Relaxed surfaces of S2Sc8C4BrI (Pmm2)

Miller indices refer to the conventional cell with roughly a = 3.5 Å, b = 12.6 Å, c = 6.0 Å. A slab's termination, or an adsorbate's site, needn't be the most stable one. Unless it was free, the lattice is the bulk crystal's, which may come from another functional.

A (111) slab (4 Br, 16 C, 4 I, 8 S and 32 Sc atoms), relaxed in r2SCAN with the first 26 atoms held:
64
Lattice="6.9736 0 0 1.747 13.02 0 0 0 27.6069" pbc="T T F"
C 6.969 9.376 11.645
C 3.49 9.386 11.652
Sc 3.488 1.208 11.772
Sc 6.967 1.214 11.769
Sc 1.753 8.133 12.393
Sc 5.216 8.118 12.376
Br 3.487 5.691 12.842
I 6.978 5.691 12.844
C 5.222 2.242 13.05
C 1.743 2.231 13.051
S 1.74 12.085 13.328
S 5.229 12.085 13.33
Sc 3.488 10.175 13.912
Sc 6.967 10.171 13.906
Sc 3.469 3.035 14.27
Sc 6.98 3.014 14.279
C 1.743 8.685 14.591
C 5.222 8.675 14.585
Sc 1.741 0.507 14.711
Sc 5.22 0.512 14.708
Sc 3.469 7.417 15.315
Sc 6.98 7.432 15.333
Br 1.74 4.99 15.781
I 5.232 4.99 15.783
C 3.475 1.541 15.989
C 6.969 1.529 15.99
S 3.482 0.449 7.482
S 6.969 0.451 7.48
Sc 3.482 11.605 8.206
Sc 6.975 11.605 8.206
Sc 1.738 1.768 8.926
Sc 5.227 1.772 8.928
C 1.741 10.229 8.887
C 5.228 10.223 8.886
I 1.743 6.42 9.298
Sc 6.961 8.848 9.441
Sc 3.494 8.851 9.442
Br 5.217 6.694 9.782
C 3.487 2.75 10.17
C 6.966 2.755 10.173
S 3.485 12.769 10.465
S 6.974 12.768 10.464
Sc 1.741 10.861 11.014
Sc 5.229 10.867 11.019
Sc 1.75 3.714 11.214
Sc 5.215 3.712 11.228
S 3.488 11.346 16.479
S 6.968 11.344 16.48
Sc 5.223 9.406 16.737
Sc 1.744 9.403 16.754
Sc 1.705 2.44 17.147
Sc 5.258 2.405 17.169
C 3.483 7.9 17.464
C 6.975 7.892 17.498
Sc 1.746 12.965 17.548
Sc 5.225 12.99 17.551
Sc 1.752 6.713 18.063
Sc 5.213 6.778 18.145
C 1.751 1.011 18.863
C 5.223 0.999 18.883
Br 7.008 4.219 18.895
I 3.506 4.8 19.826
Sc 3.483 1.679 19.95
Sc 6.98 1.669 19.934

A (012) slab (4 Br, 16 C, 4 I, 8 S and 32 Sc atoms), relaxed in r2SCAN with the first 26 atoms held:
64
Lattice="3.4903 0 0 0 26.0385 0 0 0 27.6062" pbc="T T F"
C 1.745 3.633 11.63
C 0 16.661 11.619
Br 0 7.094 11.839
I 1.745 20.114 11.844
Sc 1.745 9.513 12.278
Sc 0 22.557 12.301
Sc 0 2.61 12.909
Sc 1.745 15.632 12.899
C 0 10.775 13.022
C 1.745 23.807 13.028
Sc 1.745 5.132 13.323
Sc 0 18.139 13.354
Sc 1.745 12.271 13.7
Sc 0 25.297 13.707
S 1.745 1.167 14.283
S 0 14.185 14.28
C 0 4.342 14.555
C 1.745 17.352 14.566
I 1.745 7.795 14.781
Br 0 20.813 14.776
Sc 0 10.238 15.237
Sc 1.745 23.233 15.215
Sc 1.745 3.313 15.836
Sc 0 16.329 15.845
C 1.745 11.487 15.964
C 0 24.494 15.958
Sc 1.745 3.648 7.648
Sc 0 16.824 7.675
I 1.745 6.545 8.338
Br 0 19.502 8.485
C 1.745 16.134 8.732
C 0 3.06 8.761
Sc 1.745 21.86 9.495
Sc 0 8.81 9.565
Sc 1.745 2.043 10.096
C 1.745 9.991 10.143
Sc 0 15.08 10.059
C 0 23.008 10.12
Sc 0 4.53 10.446
Sc 1.745 17.547 10.441
Sc 0 11.497 10.862
Sc 1.745 24.517 10.865
S 0 0.414 11.15
S 1.745 13.446 11.127
Sc 0 5.798 16.396
Sc 1.745 18.847 16.372
Sc 0 12.972 16.598
Sc 1.745 25.979 16.59
S 0 1.848 17.143
S 1.745 14.874 17.146
C 1.745 4.846 17.447
C 0 17.885 17.427
Br 0 8.784 17.967
I 1.745 21.576 18.124
Sc 1.745 10.948 18.163
Sc 0 23.98 18.172
Sc 0 3.864 18.688
C 0 12.333 18.724
Sc 1.745 16.904 18.675
C 1.745 25.35 18.723
Sc 0 0.689 19.403
Sc 1.745 13.709 19.404
S 1.745 2.548 20.134
S 0 15.583 20.121

A (121) slab (4 Br, 16 C, 4 I, 8 S and 32 Sc atoms), relaxed in r2SCAN with the first 26 atoms held:
64
Lattice="6.9736 0 0 -3.4797 14.0325 0 0 0 27.5646" pbc="T T F"
Sc -0.006 0.693 11.829
Sc 3.488 0.687 11.831
Sc 1.753 3.229 11.933
Sc 5.216 3.252 11.929
S 0.003 12.297 12.906
S 3.487 12.298 12.904
Sc -1.739 10.308 13.074
Sc 1.741 10.305 13.068
C 1.743 1.419 13.296
C 5.222 1.43 13.297
C -0.004 8.7 13.418
C 3.49 8.708 13.427
I 0.005 4.846 13.818
Br 3.487 4.847 13.816
Sc -1.757 7.317 13.869
Sc 1.753 7.328 13.889
Sc -1.739 13.418 14.558
Sc 1.741 13.424 14.557
Sc 0.006 1.928 14.66
Sc 3.469 1.95 14.656
S -1.744 10.996 15.633
S 1.74 10.997 15.631
Sc -0.006 9.004 15.795
Sc 3.488 9.006 15.801
C -0.004 0.117 16.023
C 3.475 0.129 16.024
S -0.007 0.873 7.503
S 3.484 0.873 7.504
Sc -1.742 12.973 7.818
Sc 1.744 12.954 7.815
C -0.008 11.395 8.168
C 3.495 11.395 8.168
Sc -1.743 10.062 8.446
Sc 1.742 10.02 8.509
I 1.71 7.08 8.911
Sc 1.737 1.889 9.231
Sc 5.228 1.887 9.228
S 1.746 13.585 10.247
S -1.742 13.582 10.253
Sc 0.008 11.589 10.441
Sc 3.478 11.59 10.44
C -0.001 2.573 10.639
C 3.482 2.57 10.636
C -1.744 9.975 10.698
C 1.741 10.068 10.758
Br 5.189 6.386 10.968
Sc 0 8.582 11.155
Sc 3.479 8.589 11.158
C -1.749 7.408 16.117
C 1.739 7.384 16.104
Sc 3.49 6.096 16.39
Sc -0.019 6.137 16.487
Br 1.758 3.412 16.595
I 5.211 3.777 17.106
Sc -0.002 12.235 17.101
Sc 3.49 12.219 17.109
Sc 1.729 0.712 17.435
Sc 5.235 0.689 17.458
C -1.738 12.813 18.629
C 1.748 12.814 18.631
Br 0.021 1.752 19.445
Sc 3.499 13.211 19.842
Sc 0.001 13.085 19.875
I 3.488 1.836 20.06

A (121) slab (6 Br, 24 C, 6 I, 12 S and 48 Sc atoms), relaxed in r2SCAN with the first 26 atoms held:
96
Lattice="6.9736 0 0 -3.4797 14.0325 0 0 0 33.0188" pbc="T T F"
Sc -1.739 13.418 14.558
Sc 1.741 13.424 14.557
Sc 0.006 1.928 14.66
Sc 3.469 1.95 14.656
S -1.744 10.996 15.633
S 1.74 10.997 15.631
Sc -0.006 9.004 15.795
Sc 3.488 9.006 15.801
C -0.004 0.117 16.023
C 3.475 0.129 16.024
C -1.751 7.399 16.145
C 1.743 7.407 16.154
Br 1.74 3.545 16.543
I 5.232 3.544 16.545
Sc 0.006 6.026 16.616
Sc 3.469 6.015 16.596
Sc -0.006 12.123 17.284
Sc 3.488 12.116 17.285
Sc 1.722 0.649 17.383
Sc 5.233 0.626 17.388
S -0.007 9.695 18.358
S 3.482 9.695 18.36
Sc -1.753 7.703 18.523
Sc 1.741 7.705 18.528
C 1.743 12.848 18.75
C -1.751 12.86 18.751
S -0.01 0.733 7.481
S 3.48 0.733 7.482
Sc -1.746 12.848 7.837
Sc 1.74 12.832 7.834
C -0.013 11.287 8.206
C 3.492 11.286 8.206
Sc -1.747 9.959 8.497
Sc 1.737 9.924 8.552
I 1.697 6.993 8.957
Sc 1.733 1.745 9.195
Sc 5.226 1.742 9.19
S -1.746 13.494 10.283
S 1.742 13.496 10.277
Sc 0.001 11.527 10.474
Sc 3.476 11.529 10.473
C -0.006 2.446 10.592
C 3.482 2.442 10.587
C -1.748 9.931 10.742
Br 5.178 6.391 10.81
C 1.736 10.004 10.794
Sc -0.012 8.537 11.178
Sc 3.479 8.545 11.175
Sc 1.756 3.133 11.831
Sc 5.21 3.182 11.802
Sc -0.014 0.62 11.894
Sc 3.489 0.613 11.896
S -0.006 12.253 12.966
S 3.489 12.254 12.967
Sc -1.746 10.251 13.116
Sc 1.737 10.25 13.102
C 1.742 1.408 13.305
C 5.22 1.419 13.31
C -0.007 8.664 13.429
C 3.484 8.671 13.428
I 0.039 4.897 13.555
Br 3.469 4.892 13.593
Sc -1.765 7.291 13.857
Sc 1.757 7.305 13.931
C -0.007 6.117 18.841
C 3.476 6.108 18.834
Sc 1.723 4.691 19.186
Sc 5.227 4.695 19.238
Br 0.003 2.192 19.315
I 3.452 2.185 19.346
Sc -1.75 10.895 19.985
Sc 1.746 10.868 19.978
Sc 0.031 13.387 20.128
Sc 3.454 13.424 20.122
Sc -0.002 6.333 21.068
Sc 3.472 6.342 21.054
S -1.748 8.277 21.192
S 1.742 8.284 21.185
C 1.729 4.736 21.42
C 5.216 4.724 21.46
C -0.002 11.573 21.478
C 3.495 11.597 21.476
Sc -0.007 3.457 21.785
Sc 3.453 3.517 21.913
Br 5.241 0.799 22.086
Sc 0.002 9.614 22.541
Sc 3.488 9.639 22.529
I 1.704 1.273 22.796
Sc -1.725 12.135 22.916
Sc 1.736 12.144 22.886
C -1.734 10.222 24.065
C 1.753 10.212 24.063
Br 0.047 13.164 24.916
Sc 3.492 10.453 25.317
Sc 0.018 10.593 25.285
I 3.508 13.208 25.653

A (101) slab (4 Br, 16 C, 4 I, 8 S and 32 Sc atoms), relaxed in r2SCAN with the first 32 atoms held:
64
Lattice="6.9736 0 0 0 12.6645 0 0 0 27.9997" pbc="T T F"
Sc 3.488 1.723 11.482
Sc 6.967 1.728 11.478
I 0.005 6.332 11.485
Br 3.487 6.332 11.482
Sc 3.488 10.941 11.482
Sc 6.967 10.937 11.478
C 1.743 3.015 12.489
C 5.222 3.025 12.485
C 1.743 9.65 12.489
C 5.222 9.639 12.485
S 3.482 0 13.495
S 6.966 0 13.493
Sc 0.006 4.061 13.501
Sc 3.469 4.08 13.487
Sc 0.006 8.603 13.501
Sc 3.469 8.584 13.487
Sc 1.741 1.723 14.504
Sc 5.22 1.728 14.5
Br 1.74 6.332 14.504
I 5.232 6.332 14.506
Sc 1.741 10.941 14.504
Sc 5.22 10.937 14.5
C 3.475 3.025 15.507
C 6.969 3.015 15.511
C 3.475 9.639 15.507
C 6.969 9.65 15.511
S 1.735 0 16.517
S 5.219 0 16.515
Sc 1.722 4.08 16.509
Sc 5.233 4.061 16.523
Sc 1.722 8.584 16.509
Sc 5.233 8.603 16.523
S 3.483 0 7.473
S 6.97 0 7.471
Sc 1.739 1.637 8.588
Sc 5.229 1.639 8.586
Sc 1.739 11.027 8.588
Sc 5.229 11.025 8.586
C 3.484 2.877 9.569
C 6.971 2.878 9.571
C 3.484 9.787 9.569
C 6.971 9.786 9.571
S 1.74 0 10.525
S 5.228 0 10.522
Sc 1.75 4.002 10.458
Sc 5.217 4.005 10.457
Sc 1.75 8.663 10.458
Sc 5.217 8.66 10.457
Sc 3.474 1.809 17.403
Sc 6.97 1.81 17.422
Sc 3.474 10.856 17.403
Sc 6.97 10.855 17.422
Br 0.01 6.332 17.589
I 3.463 6.332 17.619
C 1.735 3.123 18.505
C 5.225 3.109 18.52
C 1.735 9.541 18.505
C 5.225 9.556 18.52
Sc 3.481 4.069 19.426
Sc 6.959 4.165 19.353
Sc 6.959 8.5 19.353
Sc 3.481 8.596 19.426
Br 5.275 6.332 20.726
I 1.769 6.332 21.129
